Relaxed crystal structures

Ba2CrTcO6 (P63mc), relaxed in r2SCAN+U:
{"group": "P6_3mc", "cell": {"a": 5.733, "c": 9.451}, "sites": [["Ba", "2a", 0, 0, 0], ["Ba", "2b", "1/3", "2/3", 0.2393], ["Cr", "2b", "1/3", "2/3", 0.5982], ["Tc", "2b", "1/3", "2/3", 0.8726], ["O", "6c", 0.1826, 0.8174, 0.7368], ["O", "6c", 0.4984, 0.5016, 0.9859]]}

Ba2CrTcO6 (R-3m), relaxed in r2SCAN+U:
{"group": "R-3m", "cell": {"a": 5.729, "c": 28.173}, "sites": [["Ba", "6c", 0, 0, 0.1276], ["Ba", "6c", 0, 0, 0.2863], ["Tc", "3a", 0, 0, 0], ["Tc", "3b", 0, 0, 0.5], ["Cr", "6c", 0, 0, 0.4094], ["O", "18h", 0.4869, 0.5131, 0.1222], ["O", "18h", 0.5044, 0.4956, 0.2942]]}
